Relaxed structures from a DFT study of the aqueous cleavage of the Ti-O bond of Ti(OH)2F-OTi(OH)3 (a cluster model of TiO2) by OH⁻; 3 further explicit waters, hydrolysis

They can include metastable forms and fragments. Learned potentials proposed many of the starting structures.

The reactants' complex (1 F, 12 H, 10 O and 2 Ti atoms, charge -1, singlet), relaxed in B3LYP-D4 in a continuum of water:
25
pbc="F F F"
O 0.606 0.661 1.882
Ti 0.854 2.006 0.65
O 0.982 3.665 1.44
O 2.412 1.671 -0.225
O -0.54 1.928 -0.457
Ti -1.471 0.705 -1.531
O -2.202 -0.598 -0.426
O -0.394 -0.019 -2.606
F -2.809 1.584 -2.454
O 1.435 -1.7 0.555
O -0.838 -2.957 -0.258
O 2.114 -0.475 -1.863
O -2.005 0.008 2.218
H -0.331 0.409 2.106
H 0.225 4.147 1.81
H 2.433 0.925 -0.88
H -1.792 -1.501 -0.406
H 1.763 -1.34 -0.299
H 1.166 -0.902 1.064
H 0 -2.546 0.084
H -1.147 -3.534 0.456
H 2.668 -0.773 -2.599
H 1.195 -0.328 -2.232
H -2.174 -0.812 2.707
H -2.152 -0.224 1.264

The products' complex (1 F, 12 H, 10 O and 2 Ti atoms, charge -1, singlet), relaxed in B3LYP-D4 in a continuum of water:
25
pbc="F F F"
O -0.785 1.552 1.264
Ti 1.005 1.289 1.864
O 2.168 1.563 0.397
O 1.364 2.313 3.123
O 1.2 -0.524 2.365
Ti 0.959 -1.728 -1.383
O -0.5 -2.017 -2.401
O 1.465 -0.011 -1.565
F 2.295 -2.842 -1.934
O -0.864 1.668 -1.529
O -2.608 -0.478 -1.765
O 0.543 -2.048 0.339
O -2.043 -0.92 0.916
H -1.347 2.216 1.69
H 2.866 2.231 0.345
H -0.88 1.702 -0.543
H -1.337 -1.489 -2.234
H 1.837 0.592 -0.847
H -0.065 1.133 -1.714
H -2.091 0.363 -1.801
H -2.572 -0.695 -0.802
H 1.438 -0.844 3.248
H 0.865 -1.541 1.149
H -1.666 -0.025 1.088
H -1.247 -1.459 0.731
